Relaxed structures from a DFT study of the etch step (*N)SiF3 + HCOOH(g) → *NH + SiF3(OCHO)(g) (HCOOH breaking the last Si-N back bond; once the site has reacted with 2 HF) on β-Si3N4(0001) with 6.0 NH2 and 6.0 NH per nm²

They can include metastable forms and reference structures, such as a clean host or a free molecule. Learned potentials proposed many of the starting structures, and made any amorphous part.

A slab (1 C, 3 F, 47 H, 68 N, 2 O and 45 Si atoms), relaxed in r2SCAN+rVV10 with the first 60 atoms held:
166
Lattice="13.1581 0 0 -6.5791 11.3953 0 0 0 25" pbc="T T F"
H 10.91 0.98 6
H 6.86 1.36 6
H 1.97 1.46 6
H 4.33 4.77 6
H 0.28 5.16 6
H 8.55 5.26 6
H -2.25 8.57 6
H 6.86 8.96 6
H 1.97 9.06 6
H 4.55 1.87 6.36
H -0.66 2.73 6.36
H 9.27 3 6.36
H -2.03 5.66 6.36
H 5.92 6.52 6.36
H 2.69 6.8 6.36
H 4.55 9.46 6.36
H -0.66 10.32 6.36
H -3.89 10.6 6.36
N 8.77 0 7.2
Si 10.49 0.21 7.2
Si 7.73 1.38 7.2
Si 1.52 2.21 7.2
N -0.2 2.39 7.2
N 4.61 2.43 7.2
N 8.75 2.78 7.2
N 2.19 3.8 7.2
Si 3.91 4.01 7.2
Si 1.15 5.18 7.2
Si 8.1 6.01 7.2
N -1.97 6.22 7.2
N 6.38 6.19 7.2
N 2.17 6.58 7.2
N 8.768 7.6 7.2
Si -2.67 7.81 7.2
Si 7.73 8.98 7.2
Si 1.52 9.8 7.2
N -0.2 9.99 7.2
N 4.61 10.02 7.2
N -4.41 10.38 7.2
N 4.39 0 8.65
N 10.98 1.02 8.65
N 1.97 1.37 8.65
N 6.78 1.41 8.65
Si 5.06 1.59 8.65
Si -1.15 2.42 8.65
Si 9.25 3.59 8.65
N -2.19 3.8 8.65
N 4.41 4.82 8.65
N 0.2 5.2 8.65
N 8.55 5.17 8.65
Si -1.52 5.39 8.65
Si 5.43 6.22 8.65
Si 2.67 7.38 8.65
N 4.39 7.6 8.65
N -2.17 8.62 8.65
N 1.97 8.97 8.65
N 6.78 9 8.65
Si 5.06 9.19 8.65
Si -1.15 10.02 8.65
Si -3.91 11.18 8.65
N 8.768 0.005 10.127
Si 10.487 0.201 10.102
Si 7.735 1.396 10.104
Si 1.507 2.211 10.092
N -0.22 2.402 10.098
N 4.631 2.422 10.098
N 8.762 2.796 10.099
Si 3.92 4 10.115
Si 1.16 5.185 10.113
Si 8.086 6.002 10.103
N -1.941 6.215 10.1
N 6.359 6.178 10.095
N 2.177 6.59 10.096
N 8.776 7.588 10.127
Si -2.661 7.799 10.106
Si 7.741 8.978 10.101
Si 1.507 9.81 10.1
N -0.216 9.989 10.097
N 4.619 10.016 10.094
N -4.386 10.368 10.09
N 2.198 3.8 10.17
N 2.006 1.334 11.451
Si -1.168 2.409 11.55
Si 2.676 7.413 11.545
N 1.966 8.982 11.549
N 10.976 1.006 11.559
N 6.793 1.428 11.56
Si 5.071 1.584 11.556
Si 9.249 3.605 11.559
N 4.392 4.81 11.583
N 0.237 5.19 11.589
N 8.543 5.179 11.554
Si -1.495 5.386 11.564
Si 5.419 6.217 11.556
N 4.392 7.605 11.64
N -2.171 8.607 11.555
N 6.802 9.017 11.554
Si 5.086 9.191 11.553
Si -1.151 9.998 11.564
Si -3.892 11.172 11.55
N -2.187 3.802 11.663
N -2.174 11.387 11.668
H 2.228 1.952 12.221
N 4.524 2.466 12.925
N 8.746 2.73 12.939
N -2.036 6.263 12.923
N 6.45 6.252 12.91
N 2.196 6.53 12.924
N -0.145 9.974 12.941
N 4.577 10.058 12.937
N -4.43 10.35 12.943
Si 10.463 0.217 13.019
Si 7.715 1.366 13.025
N -0.199 2.392 12.976
Si 8.137 6.03 13.009
Si -2.678 7.851 13.032
Si 7.724 8.977 13.028
Si 1.547 9.799 13.021
H 0.319 1.52 13.052
Si 3.972 4.077 13.095
Si 1.152 5.197 13.067
N 8.76 0.004 13.169
N -4.379 7.619 13.179
N 2.25 3.913 13.542
H -2.454 5.641 13.614
H 2.932 6.539 13.628
H 6.106 6.922 13.598
H 4.177 9.425 13.63
H 4.375 1.833 13.702
H 9.465 2.749 13.656
H -3.783 10.444 13.719
H -0.551 10.529 13.688
H -0.839 2.457 13.761
H -0.472 6.242 14.303
N 6.729 1.329 14.441
N 4.553 4.96 14.438
N 8.682 5.194 14.422
N 6.723 8.874 14.432
N 2.143 8.987 14.422
N 10.896 1.05 14.49
F 2.071 1.329 14.489
H 5.53 5.19 14.503
N 0.181 5.482 14.491
N -2.22 8.696 14.46
H 8.326 4.264 14.587
H 1.776 8.062 14.594
H 6.064 9.62 14.598
H 6.197 2.149 14.693
H -1.247 8.737 14.731
Si 1.94 2.871 14.823
H -0.381 4.702 14.813
H 11.823 0.906 14.869
H 10.224 0.881 15.227
H 7.147 0.91 15.259
H 4.12 4.804 15.334
H 8.666 5.746 15.269
H -2.772 8.446 15.269
H 7.221 8.637 15.279
H 2.035 9.537 15.265
F 0.571 3.005 15.607
H 1.01 5.946 15.745
F 3.031 3.04 15.967
O 1.56 6.21 16.599
O 0.169 7.982 16.674
C 1.067 7.305 17.13
H 1.585 7.562 18.069

A slab (1 C, 3 F, 47 H, 68 N, 2 O and 45 Si atoms), relaxed in r2SCAN+rVV10 with the first 60 atoms held:
166
Lattice="13.1581 0 0 -6.5791 11.3953 0 0 0 25" pbc="T T F"
H 10.91 0.98 6
H 6.86 1.36 6
H 1.97 1.46 6
H 4.33 4.77 6
H 0.28 5.16 6
H 8.55 5.26 6
H -2.25 8.57 6
H 6.86 8.96 6
H 1.97 9.06 6
H 4.55 1.87 6.36
H -0.66 2.73 6.36
H 9.27 3 6.36
H -2.03 5.66 6.36
H 5.92 6.52 6.36
H 2.69 6.8 6.36
H 4.55 9.46 6.36
H -0.66 10.32 6.36
H -3.89 10.6 6.36
N 8.77 0 7.2
Si 10.49 0.21 7.2
Si 7.73 1.38 7.2
Si 1.52 2.21 7.2
N -0.2 2.39 7.2
N 4.61 2.43 7.2
N 8.75 2.78 7.2
N 2.19 3.8 7.2
Si 3.91 4.01 7.2
Si 1.15 5.18 7.2
Si 8.1 6.01 7.2
N -1.97 6.22 7.2
N 6.38 6.19 7.2
N 2.17 6.58 7.2
N 8.768 7.6 7.2
Si -2.67 7.81 7.2
Si 7.73 8.98 7.2
Si 1.52 9.8 7.2
N -0.2 9.99 7.2
N 4.61 10.02 7.2
N -4.41 10.38 7.2
N 4.39 0 8.65
N 10.98 1.02 8.65
N 1.97 1.37 8.65
N 6.78 1.41 8.65
Si 5.06 1.59 8.65
Si -1.15 2.42 8.65
Si 9.25 3.59 8.65
N -2.19 3.8 8.65
N 4.41 4.82 8.65
N 0.2 5.2 8.65
N 8.55 5.17 8.65
Si -1.52 5.39 8.65
Si 5.43 6.22 8.65
Si 2.67 7.38 8.65
N 4.39 7.6 8.65
N -2.17 8.62 8.65
N 1.97 8.97 8.65
N 6.78 9 8.65
Si 5.06 9.19 8.65
Si -1.15 10.02 8.65
Si -3.91 11.18 8.65
N 8.77 0.004 10.117
Si 10.488 0.198 10.102
Si 7.737 1.394 10.106
Si 1.51 2.211 10.095
N -0.216 2.397 10.094
N 4.637 2.416 10.1
N 8.76 2.796 10.094
Si 3.929 3.996 10.12
Si 1.168 5.184 10.09
Si 8.083 6.007 10.101
N -1.95 6.216 10.099
N 6.355 6.181 10.101
N 2.176 6.595 10.103
N -4.385 7.594 10.124
Si -2.665 7.799 10.103
Si 7.738 8.982 10.104
Si 1.509 9.813 10.099
N -0.215 9.985 10.097
N 4.619 10.009 10.099
N -4.39 10.374 10.096
N 2.204 3.802 10.164
N 2.017 1.347 11.464
Si -1.17 2.402 11.544
Si 9.251 3.609 11.548
N 0.225 5.188 11.544
N 8.555 5.188 11.55
N 10.973 1.003 11.554
N 6.805 1.419 11.564
Si 5.087 1.571 11.557
N 4.397 4.797 11.594
Si -1.502 5.383 11.556
Si 5.412 6.208 11.567
Si 2.657 7.423 11.56
N -2.161 8.594 11.558
N 1.955 8.992 11.556
N 6.804 9.016 11.563
Si 5.084 9.187 11.564
Si -1.149 9.992 11.561
Si -3.891 11.178 11.556
N -2.186 3.801 11.652
N 4.378 7.599 11.663
N -2.172 11.375 11.66
H 2.265 1.976 12.224
N 4.531 2.423 12.926
N 8.751 2.745 12.924
N 6.452 6.247 12.914
N 4.585 10.064 12.944
Si 10.465 0.225 13.025
Si 7.729 1.384 13.046
H 0.446 1.642 13.018
N -0.201 2.42 12.954
Si 1.178 5.153 12.961
Si 8.137 6.026 13.008
N -1.974 6.246 12.955
N 2.114 6.575 12.959
Si -2.655 7.823 13.027
Si 7.737 8.976 13.033
Si 1.544 9.815 13.03
N -0.154 9.979 12.952
N -4.426 10.369 12.965
Si 3.979 4.023 13.101
N 8.762 0.008 13.155
N -4.36 7.612 13.173
N 2.275 3.928 13.464
H -2.435 5.632 13.627
H 2.889 6.508 13.62
H 6.097 6.884 13.625
H 4.2 9.434 13.647
H 4.272 1.813 13.692
H 9.444 2.795 13.663
H -3.725 10.387 13.702
H -0.579 10.529 13.692
H -0.816 2.393 13.759
H -0.661 4.507 14.383
N 8.688 5.192 14.424
N 6.739 8.868 14.44
N 2.129 9.023 14.446
N 10.887 1.066 14.485
N 6.898 1.493 14.528
N 0.267 4.898 14.495
N 4.577 4.897 14.452
H 5.567 5.068 14.525
N -2.234 8.694 14.458
H 6.17 2.183 14.637
H 8.319 4.267 14.597
H 6.1 9.634 14.6
H 1.831 8.084 14.655
H -1.258 8.829 14.677
H 11.794 0.931 14.909
Si 1.663 3.569 15.042
H 6.692 0.699 15.113
H 0.179 5.717 15.088
H 10.172 1.004 15.198
H 8.642 5.752 15.265
H -2.741 8.368 15.27
H 7.256 8.665 15.285
H 2.168 9.598 15.275
F 2.831 2.413 15.387
H 4.16 4.71 15.353
F 0.5 2.596 15.591
H 2.714 0.874 16.053
O 4.918 0.034 16.177
F 2.124 4.561 16.225
O -3.892 11.392 16.506
C -2.663 10.918 16.614
H -2.669 9.973 17.179

A slab (1 C, 3 F, 47 H, 68 N, 2 O and 45 Si atoms), relaxed in r2SCAN+rVV10 with the first 60 atoms held:
166
Lattice="13.1581 0 0 -6.5791 11.3953 0 0 0 25" pbc="T T F"
H 10.91 0.98 6
H 6.86 1.36 6
H 1.97 1.46 6
H 4.33 4.77 6
H 0.28 5.16 6
H 8.55 5.26 6
H -2.25 8.57 6
H 6.86 8.96 6
H 1.97 9.06 6
H 4.55 1.87 6.36
H -0.66 2.73 6.36
H 9.27 3 6.36
H -2.03 5.66 6.36
H 5.92 6.52 6.36
H 2.69 6.8 6.36
H 4.55 9.46 6.36
H -0.66 10.32 6.36
H -3.89 10.6 6.36
N 8.77 0 7.2
Si 10.49 0.21 7.2
Si 7.73 1.38 7.2
Si 1.52 2.21 7.2
N -0.2 2.39 7.2
N 4.61 2.43 7.2
N 8.75 2.78 7.2
N 2.19 3.8 7.2
Si 3.91 4.01 7.2
Si 1.15 5.18 7.2
Si 8.1 6.01 7.2
N -1.97 6.22 7.2
N 6.38 6.19 7.2
N 2.17 6.58 7.2
N 8.768 7.6 7.2
Si -2.67 7.81 7.2
Si 7.73 8.98 7.2
Si 1.52 9.8 7.2
N -0.2 9.99 7.2
N 4.61 10.02 7.2
N -4.41 10.38 7.2
N 4.39 0 8.65
N 10.98 1.02 8.65
N 1.97 1.37 8.65
N 6.78 1.41 8.65
Si 5.06 1.59 8.65
Si -1.15 2.42 8.65
Si 9.25 3.59 8.65
N -2.19 3.8 8.65
N 4.41 4.82 8.65
N 0.2 5.2 8.65
N 8.55 5.17 8.65
Si -1.52 5.39 8.65
Si 5.43 6.22 8.65
Si 2.67 7.38 8.65
N 4.39 7.6 8.65
N -2.17 8.62 8.65
N 1.97 8.97 8.65
N 6.78 9 8.65
Si 5.06 9.19 8.65
Si -1.15 10.02 8.65
Si -3.91 11.18 8.65
N 8.769 0.006 10.121
Si 10.489 0.199 10.104
Si 7.737 1.395 10.102
Si 1.509 2.212 10.095
N -0.218 2.4 10.097
N 4.633 2.417 10.097
N 8.761 2.797 10.098
Si 3.927 3.997 10.119
Si 1.167 5.185 10.09
Si 8.085 6.004 10.102
N -1.951 6.214 10.1
N 6.357 6.179 10.099
N 2.178 6.594 10.102
N -4.383 7.591 10.125
Si -2.663 7.799 10.105
Si 7.74 8.98 10.103
Si 1.508 9.813 10.099
N -0.214 9.986 10.094
N 4.62 10.01 10.099
N -4.39 10.373 10.095
N 2.202 3.803 10.164
N 2.014 1.346 11.463
N 0.223 5.191 11.545
N 10.972 1.006 11.556
N 6.795 1.424 11.556
Si 5.073 1.569 11.552
Si -1.167 2.403 11.551
Si 9.249 3.604 11.559
N 4.401 4.796 11.592
N 8.553 5.183 11.553
Si -1.505 5.387 11.561
Si 5.417 6.206 11.566
Si 2.665 7.425 11.556
N -2.157 8.594 11.558
N 1.964 8.992 11.552
N 6.808 9.012 11.559
Si 5.089 9.188 11.563
Si -1.146 9.992 11.562
Si -3.896 11.177 11.558
N -2.188 3.801 11.665
N 4.385 7.598 11.66
N -2.176 11.373 11.66
H 2.235 1.974 12.231
N 4.526 2.421 12.925
N 8.745 2.734 12.942
N 6.456 6.241 12.915
N -0.142 9.993 12.944
N 4.598 10.068 12.941
Si 10.477 0.224 13.031
Si 7.717 1.366 13.021
H 0.424 1.614 13.031
N -0.202 2.41 12.968
Si 1.183 5.162 12.956
Si 8.143 6.03 13.007
N -1.973 6.255 12.959
N 2.126 6.576 12.953
Si -2.652 7.835 13.035
Si 7.734 8.976 13.033
Si 1.552 9.812 13.027
N -4.439 10.377 12.972
Si 3.971 4.023 13.095
N 8.77 0.011 13.166
N -4.357 7.615 13.171
N 2.269 3.926 13.45
H 9.482 2.73 13.643
H -2.434 5.643 13.633
H 2.901 6.507 13.613
H 6.097 6.888 13.617
H -0.502 10.649 13.635
H 4.188 1.802 13.653
H 4.26 9.44 13.667
H -3.726 10.381 13.699
H -0.825 2.38 13.768
N 6.722 1.295 14.429
H -0.66 4.556 14.4
N 4.568 4.892 14.449
N 8.702 5.198 14.42
N -2.228 8.736 14.439
N 6.738 8.837 14.436
N 2.136 9.015 14.439
N 10.9 1.068 14.488
N 0.279 4.924 14.493
H 5.556 5.069 14.528
H 6.075 2.047 14.612
H 8.354 4.263 14.578
H -1.257 8.925 14.63
H 1.838 8.077 14.65
H 6.173 9.628 14.708
H 11.799 0.882 14.922
Si 1.634 3.547 15.02
H 0.222 5.742 15.091
H 10.196 0.948 15.205
H 7.233 8.48 15.242
H 7.185 0.996 15.275
F 2.71 2.296 15.312
H 4.127 4.741 15.344
H 8.665 5.748 15.268
H -2.742 8.515 15.279
H 2.211 9.585 15.268
F 0.428 2.667 15.631
H 2.052 0.853 16.108
F 2.177 4.502 16.201
O 6.442 11.26 16.404
O 2.101 0.061 16.689
C -5.668 10.914 16.888
H -5.574 10.063 17.581

A slab (1 C, 3 F, 47 H, 68 N, 2 O and 45 Si atoms), relaxed in r2SCAN+rVV10 with the first 60 atoms held:
166
Lattice="13.1581 0 0 -6.5791 11.3953 0 0 0 25" pbc="T T F"
H 10.91 0.98 6
H 6.86 1.36 6
H 1.97 1.46 6
H 4.33 4.77 6
H 0.28 5.16 6
H 8.55 5.26 6
H -2.25 8.57 6
H 6.86 8.96 6
H 1.97 9.06 6
H 4.55 1.87 6.36
H -0.66 2.73 6.36
H 9.27 3 6.36
H -2.03 5.66 6.36
H 5.92 6.52 6.36
H 2.69 6.8 6.36
H 4.55 9.46 6.36
H -0.66 10.32 6.36
H -3.89 10.6 6.36
N 8.77 0 7.2
Si 10.49 0.21 7.2
Si 7.73 1.38 7.2
Si 1.52 2.21 7.2
N -0.2 2.39 7.2
N 4.61 2.43 7.2
N 8.75 2.78 7.2
N 2.19 3.8 7.2
Si 3.91 4.01 7.2
Si 1.15 5.18 7.2
Si 8.1 6.01 7.2
N -1.97 6.22 7.2
N 6.38 6.19 7.2
N 2.17 6.58 7.2
N 8.768 7.6 7.2
Si -2.67 7.81 7.2
Si 7.73 8.98 7.2
Si 1.52 9.8 7.2
N -0.2 9.99 7.2
N 4.61 10.02 7.2
N -4.41 10.38 7.2
N 4.39 0 8.65
N 10.98 1.02 8.65
N 1.97 1.37 8.65
N 6.78 1.41 8.65
Si 5.06 1.59 8.65
Si -1.15 2.42 8.65
Si 9.25 3.59 8.65
N -2.19 3.8 8.65
N 4.41 4.82 8.65
N 0.2 5.2 8.65
N 8.55 5.17 8.65
Si -1.52 5.39 8.65
Si 5.43 6.22 8.65
Si 2.67 7.38 8.65
N 4.39 7.6 8.65
N -2.17 8.62 8.65
N 1.97 8.97 8.65
N 6.78 9 8.65
Si 5.06 9.19 8.65
Si -1.15 10.02 8.65
Si -3.91 11.18 8.65
N 8.77 0.004 10.117
Si 10.488 0.198 10.102
Si 7.737 1.394 10.106
Si 1.51 2.212 10.095
N -0.216 2.397 10.094
N 4.637 2.417 10.101
N 8.76 2.797 10.094
Si 3.929 3.996 10.12
Si 1.168 5.184 10.09
Si 8.083 6.007 10.101
N -1.949 6.216 10.099
N 6.355 6.181 10.1
N 2.176 6.595 10.103
N -4.385 7.594 10.125
Si -2.666 7.799 10.103
Si 7.738 8.982 10.104
Si 1.509 9.813 10.099
N -0.215 9.985 10.097
N 4.619 10.009 10.099
N -4.39 10.374 10.096
N 2.203 3.802 10.164
N 2.018 1.347 11.464
Si -1.17 2.402 11.544
Si 9.251 3.609 11.548
N 0.225 5.188 11.544
N 8.554 5.188 11.55
N 10.973 1.003 11.555
N 6.805 1.42 11.564
Si 5.087 1.57 11.557
N 4.397 4.797 11.595
Si -1.502 5.383 11.556
Si 5.412 6.208 11.566
Si 2.656 7.423 11.56
N -2.162 8.594 11.558
N 1.955 8.992 11.556
N 6.804 9.016 11.563
Si 5.084 9.187 11.564
Si -1.149 9.992 11.561
Si -3.89 11.179 11.555
N -2.186 3.801 11.651
N 4.377 7.599 11.663
N -2.171 11.375 11.66
H 2.27 1.976 12.222
N 4.531 2.422 12.925
N 8.752 2.744 12.923
N 6.452 6.248 12.913
N 4.584 10.064 12.944
Si 10.464 0.225 13.025
Si 7.728 1.384 13.046
H 0.451 1.645 13.013
N -0.2 2.421 12.952
Si 1.178 5.152 12.961
Si 8.137 6.026 13.008
N -1.975 6.246 12.955
N 2.113 6.575 12.959
Si -2.655 7.823 13.027
Si 7.737 8.977 13.034
Si 1.544 9.814 13.03
N -0.154 9.978 12.952
N -4.427 10.37 12.965
Si 3.979 4.023 13.101
N 8.762 0.008 13.155
N -4.36 7.612 13.173
N 2.276 3.928 13.464
H -2.435 5.633 13.628
H 2.886 6.51 13.621
H 6.096 6.884 13.625
H 4.201 9.434 13.647
H 4.272 1.812 13.693
H 9.445 2.795 13.663
H -3.728 10.391 13.704
H -0.579 10.529 13.691
H -0.812 2.39 13.759
H -0.661 4.507 14.385
N 8.685 5.191 14.425
N 6.741 8.872 14.442
N 2.129 9.023 14.446
N 10.888 1.066 14.485
N 6.897 1.494 14.528
N 0.267 4.898 14.495
N 4.579 4.896 14.452
H 5.57 5.067 14.52
N -2.234 8.693 14.458
H 6.168 2.183 14.637
H 8.316 4.265 14.593
H 6.101 9.638 14.599
H 1.829 8.086 14.659
H -1.258 8.834 14.674
H 11.795 0.928 14.909
Si 1.664 3.568 15.043
H 6.695 0.701 15.115
H 0.18 5.718 15.088
H 10.173 1.009 15.198
H 8.633 5.749 15.267
H -2.737 8.363 15.271
H 7.258 8.673 15.288
H 2.174 9.6 15.274
F 2.834 2.413 15.387
H 4.168 4.702 15.354
F 0.502 2.594 15.591
H 2.711 0.878 16.07
O 4.914 0.043 16.169
F 2.123 4.559 16.228
O 2.688 0.001 16.523
C -2.66 10.923 16.615
H -2.658 9.976 17.176

A slab (46 H, 68 N and 44 Si atoms), relaxed in r2SCAN+rVV10 with the first 60 atoms held:
158
Lattice="13.1581 0 0 -6.5791 11.3953 0 0 0 25" pbc="T T F"
H 10.91 0.98 6
H 6.86 1.36 6
H 1.97 1.46 6
H 4.33 4.77 6
H 0.28 5.16 6
H 8.55 5.26 6
H -2.25 8.57 6
H 6.86 8.96 6
H 1.97 9.06 6
H 4.55 1.87 6.36
H -0.66 2.73 6.36
H 9.27 3 6.36
H -2.03 5.66 6.36
H 5.92 6.52 6.36
H 2.69 6.8 6.36
H 4.55 9.46 6.36
H -0.66 10.32 6.36
H -3.89 10.6 6.36
N 8.77 0 7.2
Si 10.49 0.21 7.2
Si 7.73 1.38 7.2
Si 1.52 2.21 7.2
N -0.2 2.39 7.2
N 4.61 2.43 7.2
N 8.75 2.78 7.2
N 2.19 3.8 7.2
Si 3.91 4.01 7.2
Si 1.15 5.18 7.2
Si 8.1 6.01 7.2
N -1.97 6.22 7.2
N 6.38 6.19 7.2
N 2.17 6.58 7.2
N 8.768 7.6 7.2
Si -2.67 7.81 7.2
Si 7.73 8.98 7.2
Si 1.52 9.8 7.2
N -0.2 9.99 7.2
N 4.61 10.02 7.2
N -4.41 10.38 7.2
N 4.39 0 8.65
N 10.98 1.02 8.65
N 1.97 1.37 8.65
N 6.78 1.41 8.65
Si 5.06 1.59 8.65
Si -1.15 2.42 8.65
Si 9.25 3.59 8.65
N -2.19 3.8 8.65
N 4.41 4.82 8.65
N 0.2 5.2 8.65
N 8.55 5.17 8.65
Si -1.52 5.39 8.65
Si 5.43 6.22 8.65
Si 2.67 7.38 8.65
N 4.39 7.6 8.65
N -2.17 8.62 8.65
N 1.97 8.97 8.65
N 6.78 9 8.65
Si 5.06 9.19 8.65
Si -1.15 10.02 8.65
Si -3.91 11.18 8.65
N 8.77 0.006 10.126
Si 10.489 0.203 10.103
Si 7.74 1.397 10.101
Si 1.502 2.215 10.091
N -0.223 2.391 10.103
N 4.631 2.419 10.096
N 8.761 2.799 10.1
Si 3.921 4.002 10.115
Si 1.159 5.186 10.113
Si 8.086 6.003 10.104
N -1.952 6.212 10.099
N 6.362 6.19 10.096
N 2.181 6.59 10.098
N 8.774 7.59 10.132
Si -2.663 7.795 10.103
Si 7.737 8.978 10.103
Si 1.51 9.812 10.098
N -0.213 9.983 10.094
N 4.618 10.014 10.096
N -4.391 10.367 10.091
N 2.199 3.802 10.155
N 2.032 1.342 11.451
Si 5.078 1.568 11.542
Si 2.674 7.416 11.546
N 1.961 8.984 11.55
Si -3.886 11.169 11.545
N 10.975 1.004 11.557
N 6.796 1.419 11.556
Si -1.167 2.403 11.575
Si 9.252 3.605 11.563
N 4.423 4.8 11.581
N 0.227 5.216 11.581
N 8.538 5.18 11.56
Si -1.497 5.387 11.565
Si 5.421 6.215 11.558
N 4.392 7.606 11.648
N -2.166 8.597 11.557
N 6.802 9.03 11.562
Si 5.082 9.197 11.56
Si -1.148 9.988 11.557
N -2.184 3.802 11.664
N -2.169 11.372 11.655
H 2.429 1.981 12.131
N 4.508 2.425 12.906
N 8.749 2.731 12.942
N -2.029 6.253 12.94
N 6.438 6.257 12.928
N 2.173 6.562 12.937
N -0.151 9.988 12.945
N 4.563 10.062 12.94
Si 10.465 0.237 13.029
Si 7.721 1.367 13.018
H 0.579 1.734 12.985
N -0.247 2.312 13.002
Si 8.128 6.033 13.014
Si -2.678 7.835 13.025
Si 7.729 8.993 13.031
Si 1.543 9.803 13.018
N -4.416 10.372 12.965
Si 3.974 4.038 13.08
Si 1.146 5.202 13.056
N -4.381 7.625 13.184
N 2.178 11.393 13.176
N 2.279 3.956 13.368
H 9.504 2.667 13.626
H -0.223 3.102 13.634
H -2.478 5.621 13.604
H 2.908 6.583 13.636
H 6.11 6.955 13.597
H 4.179 9.427 13.637
H -0.512 10.646 13.633
H 4.39 1.82 13.708
H 1.937 3.084 13.739
H -3.685 10.349 13.674
N 6.716 1.332 14.433
N 0.112 5.105 14.431
N 8.683 5.197 14.422
N -2.23 8.726 14.438
N 6.72 8.9 14.435
N 2.102 8.983 14.439
N 10.829 1.121 14.464
H 8.39 4.238 14.541
N 4.608 4.728 14.512
H 5.52 5.155 14.542
H -0.649 5.762 14.512
H 11.773 1.449 14.595
H 6.197 2.176 14.642
H 1.724 8.063 14.613
H -1.245 8.888 14.592
H 6.088 9.675 14.581
H 3.989 5.032 15.243
H 10.406 0.767 15.31
H 7.22 1.034 15.258
H 0.577 4.941 15.312
H 8.608 5.72 15.283
H -2.685 8.406 15.282
H 7.236 8.698 15.281
H 2.06 9.553 15.273

A slab (46 H, 68 N and 44 Si atoms), relaxed in r2SCAN+rVV10 with the first 60 atoms held:
158
Lattice="13.1581 0 0 -6.5791 11.3953 0 0 0 25" pbc="T T F"
H 10.91 0.98 6
H 6.86 1.36 6
H 1.97 1.46 6
H 4.33 4.77 6
H 0.28 5.16 6
H 8.55 5.26 6
H -2.25 8.57 6
H 6.86 8.96 6
H 1.97 9.06 6
H 4.55 1.87 6.36
H -0.66 2.73 6.36
H 9.27 3 6.36
H -2.03 5.66 6.36
H 5.92 6.52 6.36
H 2.69 6.8 6.36
H 4.55 9.46 6.36
H -0.66 10.32 6.36
H -3.89 10.6 6.36
N 8.77 0 7.2
Si 10.49 0.21 7.2
Si 7.73 1.38 7.2
Si 1.52 2.21 7.2
N -0.2 2.39 7.2
N 4.61 2.43 7.2
N 8.75 2.78 7.2
N 2.19 3.8 7.2
Si 3.91 4.01 7.2
Si 1.15 5.18 7.2
Si 8.1 6.01 7.2
N -1.97 6.22 7.2
N 6.38 6.19 7.2
N 2.17 6.58 7.2
N 8.768 7.6 7.2
Si -2.67 7.81 7.2
Si 7.73 8.98 7.2
Si 1.52 9.8 7.2
N -0.2 9.99 7.2
N 4.61 10.02 7.2
N -4.41 10.38 7.2
N 4.39 0 8.65
N 10.98 1.02 8.65
N 1.97 1.37 8.65
N 6.78 1.41 8.65
Si 5.06 1.59 8.65
Si -1.15 2.42 8.65
Si 9.25 3.59 8.65
N -2.19 3.8 8.65
N 4.41 4.82 8.65
N 0.2 5.2 8.65
N 8.55 5.17 8.65
Si -1.52 5.39 8.65
Si 5.43 6.22 8.65
Si 2.67 7.38 8.65
N 4.39 7.6 8.65
N -2.17 8.62 8.65
N 1.97 8.97 8.65
N 6.78 9 8.65
Si 5.06 9.19 8.65
Si -1.15 10.02 8.65
Si -3.91 11.18 8.65
N 8.769 0.006 10.128
Si 10.489 0.203 10.103
Si 7.739 1.397 10.101
Si 1.501 2.214 10.09
N -0.223 2.39 10.103
N 4.63 2.419 10.097
N 8.761 2.799 10.1
Si 3.92 4.002 10.112
Si 1.159 5.187 10.114
Si 8.088 6.002 10.103
N -1.953 6.213 10.099
N 6.364 6.19 10.094
N 2.181 6.59 10.099
N 8.774 7.59 10.132
Si -2.663 7.796 10.103
Si 7.737 8.976 10.103
Si 1.51 9.81 10.099
N -0.214 9.985 10.095
N 4.618 10.014 10.095
N -4.389 10.365 10.09
N 2.198 3.801 10.155
N 2.031 1.337 11.448
Si 5.076 1.573 11.546
Si -3.886 11.165 11.544
N 10.976 1.004 11.558
N 6.794 1.425 11.558
Si -1.166 2.403 11.576
Si 9.254 3.605 11.564
N 4.424 4.803 11.572
N 0.225 5.219 11.579
N 8.541 5.18 11.56
Si -1.498 5.388 11.564
Si 5.424 6.217 11.556
Si 2.675 7.412 11.552
N 4.393 7.606 11.646
N -2.168 8.6 11.556
N 1.96 8.981 11.552
N 6.802 9.03 11.562
Si 5.081 9.196 11.559
Si -1.147 9.991 11.559
N -2.183 3.802 11.665
N -2.17 11.377 11.662
H 2.449 1.972 12.117
N 4.499 2.436 12.913
N 8.751 2.73 12.944
N 6.439 6.248 12.925
N -2.03 6.256 12.938
N 2.179 6.559 12.946
N -0.15 9.989 12.945
N 4.566 10.062 12.941
Si 10.466 0.235 13.028
Si 7.724 1.365 13.016
H 0.531 1.675 13.039
N -0.245 2.317 13
Si 8.128 6.032 13.013
Si -2.679 7.836 13.024
Si 7.725 8.991 13.032
Si 1.544 9.8 13.02
N -4.418 10.371 12.965
Si 3.954 4.054 13.064
Si 1.139 5.208 13.057
N -4.382 7.624 13.185
N 2.179 11.393 13.174
N 2.264 3.95 13.358
H 9.508 2.664 13.625
H 1.888 3.037 13.554
H -2.47 5.624 13.607
H 2.932 6.534 13.63
H 6.093 6.916 13.612
H 4.177 9.426 13.636
H -0.509 10.647 13.635
H 4.309 1.813 13.689
H -0.241 3.081 13.663
H -3.687 10.345 13.673
N 6.714 1.323 14.428
N 0.104 5.109 14.432
N 8.683 5.197 14.422
N -2.231 8.727 14.438
N 6.72 8.899 14.437
N 2.11 8.987 14.439
N 10.825 1.116 14.468
H 8.4 4.235 14.541
N 4.52 4.893 14.454
H -0.641 5.782 14.526
H 11.768 1.437 14.617
H 6.167 2.153 14.613
H 5.497 5.11 14.573
H 1.778 8.049 14.604
H -1.245 8.887 14.591
H 6.082 9.668 14.585
H 10.396 0.752 15.307
H 7.22 1.053 15.262
H 4.046 4.685 15.318
H 0.584 4.944 15.306
H 8.615 5.719 15.284
H -2.685 8.405 15.282
H 7.232 8.691 15.284
H 2.066 9.547 15.28

A molecule (1 C, 3 F, 1 H, 2 O and 1 Si atoms), relaxed in r2SCAN+rVV10:
8
pbc="F F F"
Si -0.041 1.086 -0.085
F -1.308 1.278 0.805
F 1.249 1.37 0.745
F -0.105 2.092 -1.277
O 0.081 -1.49 1.198
C 0.054 -1.516 0.005
O -0.003 -0.404 -0.773
H 0.072 -2.417 -0.619
